Relaxed structures: AgTaO3/NaTaO3 on LSAT(001)

Each layer is strained to the substrate's lattice, and an alloy is one ordered cell. In a superlattice, the layers' middles were held while the interfaces relaxed.

Bulk NaTaO3, strained in its (001) plane, started from a⁻a⁻c⁻ tilts (NaTaO3), relaxed in r2SCAN:
{"group": "C2/c", "cell": {"a": 9.512, "b": 5.463, "c": 5.463, "beta": 124.42}, "sites": [["Na", "4e", 0, 0.2433, 0.25], ["O", "4e", 0, 0.1978, 0.75], ["O", "8f", 0.2248, 0.4538, 0.2713], ["Ta", "4c", 0.25, 0.25, 0]]}

A superlattice of the two layers (11 Ag, 13 Na, 72 O and 24 Ta atoms), relaxed in r2SCAN:
120
Lattice="5.463 0 0 0 5.463 0 0 0 47.1779" pbc="T T T"
Ta 5.456 0.036 0.006
Ta 2.74 2.767 0.006
O 3.824 1.079 0.185
O 4.372 3.811 0.184
O 0.262 0.056 1.989
Ag 0.007 2.672 1.976
O 2.47 2.787 1.989
Ag 2.725 5.403 1.977
O 3.849 1.12 3.794
O 4.347 3.851 3.794
Ta 2.729 2.728 3.975
Ta 0.003 5.46 3.975
O 1.111 1.62 4.153
O 1.621 4.352 4.153
Ag 2.738 0.05 5.96
O 2.958 2.68 5.961
Ag 5.457 2.781 5.96
O 5.237 5.412 5.961
O 1.106 1.624 7.787
O 1.626 4.356 7.787
Ta 0 0 7.947
Ta 2.732 2.732 7.947
O 3.837 1.107 8.108
O 4.357 3.839 8.108
O 0.217 0.049 9.934
Ag 0.004 2.682 9.934
O 2.515 2.78 9.934
Ag 2.728 5.413 9.934
O 3.837 1.107 11.761
O 4.357 3.839 11.761
Ta 0 0 11.921
Ta 2.732 2.732 11.921
O 1.106 1.624 12.082
O 1.626 4.356 12.082
Ag 2.735 0.05 13.908
O 2.948 2.683 13.908
Ag 5.459 2.781 13.908
O 5.246 5.414 13.908
O 1.106 1.624 15.715
O 1.622 4.355 15.735
Ta 0 0.001 15.896
Ta 2.728 2.73 15.893
O 3.84 1.113 16.058
O 4.348 3.847 16.072
O 0.238 0.078 17.881
Ag 0.009 2.673 17.884
O 2.481 2.762 17.879
Ag 2.727 5.418 17.89
O 4.358 3.834 19.647
O 3.831 1.093 19.728
Ta 5.454 0.016 19.867
Ta 2.734 2.759 19.861
O 1.153 1.572 20.105
O 1.617 4.337 20.069
Na 2.735 0.115 21.827
O 3.024 2.708 21.832
O 5.164 5.366 21.834
Ag 0 2.801 21.85
O 1.133 1.614 23.573
O 1.648 4.383 23.603
Ta 2.731 2.719 23.803
Ta 0.013 5.43 23.801
O 3.874 1.15 24.021
O 4.325 3.89 24.106
O 2.381 2.789 25.75
Na 2.744 5.332 25.736
O 0.345 0.1 25.751
Na 5.457 2.581 25.755
O 3.856 1.125 27.446
O 4.335 3.859 27.435
Ta 5.462 0.001 27.699
Ta 2.733 2.73 27.699
O 1.6 4.328 27.949
O 1.129 1.598 27.966
Na 2.721 0.132 29.643
O 3.091 2.656 29.647
Na 0.009 2.866 29.648
O 5.104 5.381 29.647
O 1.132 1.598 31.333
O 1.6 4.329 31.333
Ta 0 0 31.595
Ta 2.732 2.732 31.595
O 3.863 1.134 31.857
O 4.331 3.865 31.857
O 0.36 0.079 33.543
Na 5.453 2.598 33.543
O 2.371 2.81 33.543
Na 2.742 5.329 33.543
O 3.863 1.134 35.228
O 4.331 3.865 35.228
Ta 0 0 35.491
Ta 2.732 2.732 35.491
O 1.132 1.598 35.753
O 1.6 4.329 35.753
Na 2.721 0.134 37.439
O 3.092 2.653 37.439
Na 0.01 2.865 37.439
O 5.103 5.384 37.439
O 1.131 1.598 39.125
O 1.6 4.33 39.125
Ta 0 0.001 39.387
Ta 2.732 2.732 39.387
O 3.861 1.132 39.648
O 4.333 3.864 39.648
O 0.356 0.08 41.335
Na 5.455 2.601 41.338
O 2.376 2.811 41.335
Na 2.74 5.332 41.338
O 3.861 1.137 43.029
O 4.334 3.868 43.029
Ta 0.002 0.004 43.284
Ta 2.73 2.735 43.284
O 1.125 1.61 43.539
O 1.608 4.342 43.539
Na 2.723 0.148 45.236
O 3.071 2.655 45.234
Na 0.009 2.879 45.236
O 5.124 5.387 45.234
O 1.147 1.567 46.913
O 1.586 4.299 46.914
